Relaxed structures: P4/nmm SnO(001) on Pnma LaAsTe(100)

6 cells of SnO(001) on 2 of LaAsTe(100), with [1-20] along [010]; the film is strained by +4.6% and −4.2% in the plane and +0.6% along its normal. The learned potential PET-MAD placed the film on the substrate, for up to three pairs of terminations. DFT then relaxed up to 6 Å on each side of the interface, with the rest of the substrate held and the rest of the film rigid, and the same atoms of each slab alone.

The strained slab of P4/nmm SnO(001) alone (60 O and 60 Sn atoms), relaxed in r2SCAN+rVV10:
120
Lattice="-8.3667 0 0 -4.1834 -10.3601 0 0 0 35.84" pbc="T T F"
Sn -6.96 -9.804 7.044
Sn -3.474 -8.078 7.044
Sn -8.355 -6.351 7.044
Sn -4.868 -4.624 7.044
Sn -1.382 -2.897 7.044
Sn -6.263 -1.171 7.044
O -11.146 -9.805 8.245
O -5.22 -8.942 8.16
O -7.66 -8.078 8.245
O -10.101 -7.215 8.16
O -4.174 -6.352 8.245
O -6.614 -5.488 8.16
O -9.055 -4.625 8.245
O -3.128 -3.762 8.16
O -5.568 -2.898 8.245
O -8.009 -2.035 8.16
O -2.082 -1.171 8.245
O -4.522 -0.308 8.16
Sn -9.401 -8.941 9.354
Sn -5.915 -7.214 9.354
Sn -2.429 -5.487 9.354
Sn -7.309 -3.761 9.354
Sn -3.823 -2.034 9.354
Sn -0.337 -0.307 9.354
Sn -6.961 -9.812 11.974
Sn -3.475 -8.085 11.974
Sn -8.356 -6.359 11.974
Sn -4.87 -4.632 11.974
Sn -1.383 -2.905 11.974
Sn -6.264 -1.178 11.974
O -5.22 -8.948 13.087
O -10.1 -7.222 13.087
O -6.614 -5.495 13.087
O -3.128 -3.768 13.087
O -8.009 -2.042 13.087
O -4.522 -0.315 13.087
O -11.148 -9.814 13.161
O -7.662 -8.087 13.161
O -4.175 -6.36 13.161
O -9.056 -4.634 13.161
O -5.57 -2.907 13.161
O -2.084 -1.18 13.161
Sn -9.402 -8.948 14.273
Sn -5.916 -7.221 14.273
Sn -2.43 -5.495 14.273
Sn -7.311 -3.768 14.273
Sn -3.825 -2.041 14.273
Sn -0.339 -0.315 14.273
Sn -6.961 -9.812 16.773
Sn -3.475 -8.085 16.773
Sn -8.356 -6.359 16.773
Sn -4.87 -4.632 16.773
Sn -1.383 -2.905 16.773
Sn -6.264 -1.178 16.773
O -5.22 -8.948 17.885
O -10.1 -7.222 17.885
O -6.614 -5.495 17.885
O -3.128 -3.768 17.885
O -8.009 -2.042 17.885
O -4.522 -0.315 17.885
O -11.148 -9.814 17.959
O -7.662 -8.087 17.959
O -4.175 -6.36 17.959
O -9.056 -4.634 17.959
O -5.57 -2.907 17.959
O -2.084 -1.18 17.959
Sn -9.402 -8.948 19.071
Sn -5.916 -7.221 19.071
Sn -2.43 -5.495 19.071
Sn -7.311 -3.768 19.071
Sn -3.825 -2.041 19.071
Sn -0.339 -0.315 19.071
Sn -6.961 -9.812 21.571
Sn -3.475 -8.085 21.571
Sn -8.356 -6.359 21.571
Sn -4.87 -4.632 21.571
Sn -1.383 -2.905 21.571
Sn -6.264 -1.178 21.571
O -5.22 -8.948 22.684
O -10.1 -7.222 22.684
O -6.614 -5.495 22.684
O -3.128 -3.768 22.684
O -8.009 -2.042 22.684
O -4.522 -0.315 22.684
O -11.148 -9.814 22.757
O -7.662 -8.087 22.757
O -4.175 -6.36 22.757
O -9.056 -4.634 22.757
O -5.57 -2.907 22.757
O -2.084 -1.18 22.757
Sn -9.402 -8.948 23.87
Sn -5.916 -7.221 23.87
Sn -2.43 -5.495 23.87
Sn -7.311 -3.768 23.87
Sn -3.825 -2.041 23.87
Sn -0.339 -0.315 23.87
Sn -6.963 -9.804 26.487
Sn -3.477 -8.077 26.487
Sn -8.357 -6.35 26.487
Sn -4.871 -4.624 26.487
Sn -1.385 -2.897 26.487
Sn -6.266 -1.17 26.487
O -5.222 -8.941 27.595
O -10.103 -7.214 27.595
O -6.617 -5.488 27.595
O -3.131 -3.761 27.595
O -8.011 -2.034 27.595
O -4.525 -0.308 27.595
O -11.149 -9.805 27.681
O -7.663 -8.078 27.681
O -4.176 -6.351 27.681
O -9.057 -4.625 27.681
O -5.571 -2.898 27.681
O -2.085 -1.171 27.681
Sn -9.403 -8.94 28.796
Sn -5.917 -7.214 28.796
Sn -2.43 -5.487 28.796
Sn -7.311 -3.76 28.796
Sn -3.825 -2.034 28.796
Sn -0.339 -0.307 28.796
